Rb2NaAgTiSe4 (C222)

Rb2NaAgTiSe4 was derived from Rb2Ag2TiSe4 (C222; itself a constructed crystal) by replacing 50% of the Ag by Na in an ordered pattern.

Method
r2SCAN: meta-GGA DFT (our DFT code), gave the structure
HSE06: hybrid DFT (our DFT code), at the r2SCAN geometry
PBEsol: plane-wave DFT (our DFT code), relaxed for itself
PET-MAD-S 1.6+D3(BJ): machine-learned potential, relaxed for itself

Computing times, on virtual CPUs of a shared AMD EPYC server
Method | k-points | One run
r2SCAN (our DFT code) | 4×4×4 | 77 s on 1 CPU
PBEsol (our DFT code) | 4×4×4 | 41 s on 1 CPU
r2SCAN+D3(BJ)-ATM (our DFT code) | 4×4×4 | 66 s on 1 CPU
HSE06 (our DFT code) | 3×3×2 | 97 s on 1 CPU
HISS (our DFT code) | 3×3×2 | 2 min on 1 CPU
PET-MAD-S 1.6+D3(BJ) | n/a | under 1 s on 1 CPU
PBEsol+DMFT (w2dynamics) | 6×6×6 | not given
One run is the wall time to compute the 9-atom cell from scratch, at fixed geometry with those k-points, plus any analysis of its bands, orbitals and charges, which differs between methods. DMFT's k-points and times are for primitive cells, which can have fewer atoms, and one run covers its bands and all the iterations of its loop.

Structure
The crystal is orthorhombic, C222 (No. 21), with a = 6.832 Å, b = 13.724 Å, c = 6.075 Å. Its sites are Ti 2b (0, 1/2, 0); Se 8l (0.203, 0.6072, 0.218); Rb 4k (1/4, 1/4, 0.277); Na 2a (0, 0, 0); Ag 2c (0, 1/2, 1/2). Rb has 6 Se at 3.60 to 3.68 Å.

Properties
Property | r2SCAN | HSE06 | PBEsol | PET-MAD-S 1.6+D3(BJ)
Band gap (eV) | 1.69 | 2.33 | 1.35 | n/a
Formation energy (eV/atom) | −1.248 | n/a | −1.040 | −1.241
Volume per atom (Å³) | 31.65 | n/a | 30.43 | 30.25
Bulk modulus (GPa) | n/a | n/a | 19 | 20
Harmonic-mean electron mass (m_e) | 1.389 | n/a | 1.189 | n/a
Harmonic-mean hole mass (m_e) | 0.95 | n/a | 0.87 | n/a
Mean electronic permittivity | 4.15 | n/a | 4.71 | n/a
Shear modulus (GPa) | n/a | n/a | 9 | 10
Debye temperature from elasticity (K) | n/a | n/a | 161 | 170

In r2SCAN the gap is direct; the valence edge is mainly Se p; the conduction edge is mainly Ti d. Dynamical mean-field theory (PBEsol+DMFT in w2dynamics; U = 3.7 eV and J = 0.57 eV on Ti d; a static U of 3 eV on Se p) describes the paramagnet at 600 K. Such results depend on U and J, and a gap is typically 0.6 eV off. The paramagnet is an insulator, whose states are 4% Ti d just below the gap and 74% just above. It has a gap of about 1.6 eV and no large unscreened d moment.

Stability
At 0 K, r2SCAN finds a vibration that is very soft or unstable, though BEEF-vdW in the program VASP finds no imaginary vibration at the zone centre.